Relaxed structures: Fm-3m Ba2MgWO6(110) on Fd-3m Si(100)

2 cells of Ba2MgWO6(110) on 6 of Si(100), with [001] along [011]; the film is strained by +0.9% and −4.9% in the plane and +1.8% along its normal. The learned potential PET-MAD placed the film on the substrate, for up to three pairs of terminations. DFT then relaxed up to 6 Å on each side of the interface, with the rest of the substrate held and the rest of the film rigid, and the same atoms of each slab alone.

The interface (28 Ba, 12 H, 14 Mg, 84 O, 102 Si and 14 W atoms), relaxed in r2SCAN+rVV10:
254
Lattice="7.6806 0 0 0 11.5209 0 0 0 57.6" pbc="T T F"
H 1.923 1.66 6.558
H 5.763 1.66 6.558
H 1.923 5.5 6.558
H 5.763 5.5 6.558
H 1.923 9.34 6.558
H 5.763 9.34 6.558
H 1.915 3.691 7.708
H 5.755 3.691 7.708
H 1.915 7.531 7.708
H 5.755 7.531 7.708
H 1.915 11.371 7.708
H 5.755 11.371 7.708
Si 1.92 2.223 7.931
Si 5.76 2.223 7.931
Si 1.92 6.063 7.931
Si 5.76 6.063 7.931
Si 1.92 9.904 7.931
Si 5.76 9.904 7.931
Si 3.839 1.896 9.223
Si 7.679 1.896 9.223
Si 3.839 5.736 9.223
Si 7.679 5.736 9.223
Si 3.839 9.576 9.223
Si 7.679 9.576 9.223
Si 0 3.818 10.579
Si 3.841 3.818 10.579
Si 0 7.658 10.579
Si 3.841 7.658 10.579
Si 0 11.498 10.579
Si 3.841 11.498 10.579
Si 1.92 0.002 11.935
Si 5.76 0.002 11.935
Si 1.92 3.842 11.935
Si 5.76 3.842 11.935
Si 1.92 7.683 11.935
Si 5.76 7.683 11.935
Si 1.92 1.92 13.29
Si 5.76 1.92 13.29
Si 1.92 5.76 13.29
Si 5.76 5.76 13.29
Si 1.92 9.601 13.29
Si 5.76 9.601 13.29
Si 0 1.92 14.647
Si 3.84 1.92 14.647
Si 0 5.76 14.647
Si 3.84 5.76 14.647
Si 0 9.601 14.647
Si 3.84 9.601 14.647
Si 0 0 16.005
Si 3.84 0 16.005
Si 0 3.84 16.005
Si 3.84 3.84 16.005
Si 0 7.681 16.005
Si 3.84 7.681 16.005
Si 1.92 0 17.363
Si 5.76 0 17.363
Si 1.92 3.84 17.363
Si 5.76 3.84 17.363
Si 1.92 7.681 17.363
Si 5.76 7.681 17.363
Si 1.92 1.92 18.721
Si 5.76 1.92 18.721
Si 1.92 5.76 18.721
Si 5.76 5.76 18.721
Si 1.92 9.601 18.721
Si 5.76 9.601 18.721
Si 0 1.92 20.078
Si 3.84 1.92 20.078
Si 0 5.76 20.078
Si 3.84 5.76 20.078
Si 0 9.601 20.078
Si 3.84 9.601 20.078
Si 0 0 21.436
Si 3.84 0 21.436
Si 0 3.84 21.436
Si 3.84 3.84 21.436
Si 0 7.681 21.436
Si 3.84 7.681 21.436
Si 1.92 0 22.794
Si 5.76 0 22.794
Si 1.92 3.84 22.794
Si 5.76 3.84 22.794
Si 1.92 7.681 22.794
Si 5.76 7.681 22.794
Si 1.92 1.92 24.152
Si 5.76 1.92 24.152
Si 1.92 5.76 24.152
Si 5.76 5.76 24.152
Si 1.92 9.601 24.152
Si 5.76 9.601 24.152
Si 7.662 5.775 25.418
Si 7.677 1.883 25.462
Si 0 9.627 25.481
Si 3.85 1.897 25.593
Si 3.857 5.773 25.557
Si 3.849 9.624 25.603
Si 7.587 3.849 26.681
Si 7.594 7.67 26.741
Si 0.031 0.006 26.867
Si 3.883 3.854 26.94
Si 3.876 7.677 26.977
Si 3.874 0.006 27.08
Si 1.788 3.901 28.02
Si 1.792 7.64 28.105
Si 5.867 3.865 28.261
Si 5.861 7.675 28.332
Si 1.852 0.032 28.402
Si 5.919 0.01 28.384
Si 1.146 5.727 29.322
Si 1.212 2.15 29.409
Si 1.171 9.46 29.415
Si 6.41 2.025 29.628
Si 6.372 5.725 29.642
Si 6.402 9.562 29.705
O 1.931 5.617 30.838
O 1.914 2.753 30.872
O 1.903 8.923 30.865
O 2.056 0.012 31.258
Ba 3.941 7.219 31.861
Ba 4.035 1.388 32.044
O 3.933 4.194 32.103
W 2.057 4.206 32.255
Mg 5.905 4.304 32.276
Ba 0.181 7.229 32.281
Ba 0.168 1.343 32.445
O 0.183 4.202 32.358
O 3.975 10.007 32.376
W 2.097 10.143 32.418
Mg 5.929 9.986 32.455
O 0.202 10.064 32.596
O 2.132 5.602 33.532
O 2.134 2.856 33.603
O 2.144 8.546 33.62
O 5.843 5.772 33.736
O 5.845 0.044 33.8
O 5.85 2.75 33.8
O 5.863 8.454 33.779
O 2.135 11.361 33.882
O 0.105 7.082 35.118
Mg 2.073 7.144 35.133
W 5.878 7.098 35.148
O 0.094 1.405 35.185
Mg 2.066 1.358 35.238
W 5.867 1.392 35.193
Ba 0.145 4.252 35.185
Ba 3.967 4.254 35.173
Ba 0.146 9.996 35.248
Ba 3.99 9.982 35.22
O 4.01 1.411 35.271
O 4.015 7.085 35.251
O 5.929 5.729 36.523
O 5.923 8.466 36.535
O 5.911 0.007 36.554
O 5.911 2.753 36.564
O 2.052 2.88 36.727
O 2.06 5.609 36.728
O 2.052 8.64 36.727
O 2.06 11.369 36.728
Ba 0.134 1.363 38.104
Ba 3.979 1.365 38.105
O 0.174 4.229 38.103
W 2.057 4.244 38.103
Mg 5.898 4.244 38.104
O 3.941 4.256 38.101
Ba 0.134 7.124 38.104
Ba 3.979 7.125 38.105
O 0.174 9.989 38.103
W 2.057 10.004 38.103
O 3.941 10.017 38.101
Mg 5.898 10.005 38.104
O 2.05 2.881 39.48
O 2.065 5.605 39.481
O 2.05 8.641 39.48
O 2.065 11.365 39.481
O 5.893 -0.001 39.634
O 5.901 2.728 39.636
O 5.893 5.76 39.634
O 5.901 8.489 39.636
O 4.014 1.348 41.011
O 0.101 1.376 41.008
Mg 2.058 1.364 41.011
W 5.897 1.364 41.01
Ba 0.139 4.245 41.012
Ba 3.974 4.243 41.012
O 0.101 7.137 41.008
Mg 2.058 7.125 41.011
O 4.014 7.109 41.011
W 5.897 7.124 41.01
Ba 0.139 10.006 41.012
Ba 3.974 10.004 41.012
O 5.891 0.001 42.388
O 5.905 2.725 42.388
O 5.891 5.761 42.388
O 5.905 8.485 42.388
O 2.052 2.88 42.541
O 2.06 5.609 42.543
O 2.052 8.64 42.541
O 2.06 11.369 42.543
Ba 0.134 1.363 43.919
Ba 3.979 1.365 43.919
O 0.174 4.229 43.918
W 2.057 4.244 43.918
Mg 5.898 4.244 43.918
O 3.941 4.256 43.916
Ba 0.134 7.124 43.919
Ba 3.979 7.125 43.919
O 0.174 9.989 43.918
W 2.057 10.004 43.918
O 3.941 10.017 43.916
Mg 5.898 10.005 43.918
O 2.05 2.881 45.295
O 2.065 5.605 45.296
O 2.05 8.641 45.295
O 2.065 11.365 45.296
O 5.893 -0.001 45.449
O 5.893 5.76 45.449
O 5.901 2.728 45.45
O 5.901 8.489 45.45
O 0.098 1.357 46.817
O 4.018 1.366 46.817
W 5.898 1.365 46.789
O 0.098 7.118 46.817
O 4.018 7.126 46.817
W 5.898 7.125 46.789
Mg 2.058 1.364 46.874
Ba 0.222 4.245 46.858
Ba 3.894 4.244 46.857
Mg 2.058 7.125 46.874
Ba 0.222 10.006 46.858
Ba 3.894 10.005 46.857
O 5.895 0.034 48.219
O 5.9 2.691 48.22
O 5.895 5.795 48.219
O 5.9 8.451 48.22
O 2.057 2.862 48.367
O 2.058 5.623 48.37
O 2.057 8.623 48.367
O 2.058 11.383 48.37
Mg 5.899 4.243 49.383
Mg 5.899 10.003 49.383
Ba 0.272 1.363 49.728
Ba 3.848 1.362 49.729
Ba 0.272 7.123 49.728
Ba 3.848 7.122 49.729
O 0.106 4.242 49.799
O 4.012 4.239 49.792
O 0.106 10.002 49.799
O 4.012 9.999 49.792
W 2.059 4.242 49.946
W 2.059 10.003 49.946
O 2.057 2.818 51.037
O 2.059 5.662 51.04
O 2.057 8.578 51.037
O 2.059 11.423 51.04

The strained slab of Fm-3m Ba2MgWO6(110) alone (28 Ba, 14 Mg, 84 O and 14 W atoms), relaxed in r2SCAN+rVV10:
140
Lattice="7.6806 0 0 0 11.5209 0 0 0 33.6" pbc="T T F"
O 2.057 2.842 6.756
O 2.058 5.676 6.756
O 2.057 8.603 6.757
O 2.058 11.436 6.756
W 2.058 4.26 7.849
W 2.058 10.02 7.849
O 0.104 4.26 8.008
O 4.012 4.259 8.009
O 0.104 10.021 8.009
O 4.012 10.02 8.009
Ba 0.258 1.379 8.076
Ba 3.857 1.379 8.076
Ba 0.258 7.14 8.076
Ba 3.857 7.14 8.077
Mg 5.898 4.26 8.431
Mg 5.898 10.02 8.431
O 2.057 2.877 9.436
O 2.058 5.642 9.436
O 2.058 8.638 9.436
O 2.058 11.403 9.436
O 5.897 0.05 9.586
O 5.898 2.709 9.586
O 5.897 5.811 9.586
O 5.898 8.469 9.586
Mg 2.057 1.381 10.93
Ba 0.225 4.26 10.941
Ba 3.89 4.26 10.941
Mg 2.057 7.141 10.93
Ba 0.225 10.021 10.941
Ba 3.891 10.021 10.941
O 0.099 1.379 10.989
O 4.016 1.38 10.989
W 5.898 1.38 11.019
O 0.099 7.14 10.989
O 4.016 7.14 10.99
W 5.898 7.14 11.019
O 5.9 0.007 12.343
O 5.896 2.753 12.343
O 5.9 5.767 12.343
O 5.896 8.513 12.343
O 2.052 2.896 12.517
O 2.061 5.625 12.519
O 2.052 8.657 12.517
O 2.061 11.386 12.519
Ba 0.134 1.38 13.895
Ba 3.979 1.382 13.895
O 0.174 4.245 13.894
W 2.057 4.261 13.894
O 3.941 4.273 13.892
Mg 5.898 4.261 13.894
Ba 0.134 7.14 13.895
Ba 3.979 7.142 13.895
O 0.174 10.006 13.894
W 2.057 10.021 13.894
O 3.941 10.034 13.892
Mg 5.898 10.021 13.894
O 2.051 2.897 15.271
O 2.065 5.622 15.272
O 2.051 8.658 15.271
O 2.065 11.382 15.272
O 5.893 0.016 15.425
O 5.901 2.745 15.426
O 5.893 5.777 15.425
O 5.901 8.505 15.426
O 0.101 1.393 16.799
Mg 2.058 1.381 16.802
O 4.014 1.365 16.801
W 5.897 1.38 16.801
Ba 0.139 4.262 16.803
Ba 3.974 4.26 16.802
Mg 2.058 7.141 16.802
O 4.014 7.125 16.801
W 5.897 7.141 16.801
O 0.101 7.153 16.799
Ba 0.139 10.022 16.803
Ba 3.974 10.02 16.802
O 5.891 0.017 18.178
O 5.905 2.741 18.179
O 5.891 5.778 18.178
O 5.905 8.502 18.179
O 2.052 2.896 18.332
O 2.061 5.625 18.333
O 2.052 8.657 18.332
O 2.061 11.386 18.333
Ba 0.134 1.38 19.709
Ba 3.979 1.382 19.71
O 0.174 4.245 19.708
W 2.057 4.261 19.708
O 3.941 4.273 19.706
Mg 5.898 4.261 19.709
Ba 0.134 7.14 19.709
Ba 3.979 7.142 19.71
O 0.174 10.006 19.708
W 2.057 10.021 19.708
O 3.941 10.034 19.706
Mg 5.898 10.021 19.709
O 2.051 2.897 21.085
O 2.065 5.622 21.086
O 2.051 8.658 21.085
O 2.065 11.382 21.086
O 5.893 0.016 21.239
O 5.901 2.745 21.241
O 5.893 5.777 21.239
O 5.901 8.505 21.241
O 0.098 1.374 22.608
O 4.018 1.383 22.608
W 5.898 1.381 22.58
Ba 0.222 4.262 22.648
Ba 3.895 4.261 22.647
O 0.098 7.134 22.608
O 4.018 7.143 22.608
W 5.898 7.142 22.58
Ba 0.222 10.022 22.648
Ba 3.895 10.021 22.647
Mg 2.058 1.381 22.664
Mg 2.058 7.141 22.664
O 5.895 0.051 24.009
O 5.9 2.707 24.011
O 5.895 5.811 24.009
O 5.9 8.468 24.011
O 2.057 2.879 24.157
O 2.058 5.64 24.161
O 2.057 8.639 24.157
O 2.058 11.4 24.161
Mg 5.899 4.26 25.174
Mg 5.899 10.02 25.174
Ba 0.272 1.38 25.519
Ba 3.848 1.378 25.52
Ba 0.272 7.14 25.519
Ba 3.848 7.139 25.52
O 0.106 4.258 25.59
O 4.012 4.255 25.582
O 0.106 10.019 25.59
O 4.012 10.016 25.582
W 2.06 4.259 25.737
W 2.06 10.019 25.737
O 2.057 2.835 26.827
O 2.059 5.679 26.831
O 2.057 8.595 26.827
O 2.059 11.439 26.831
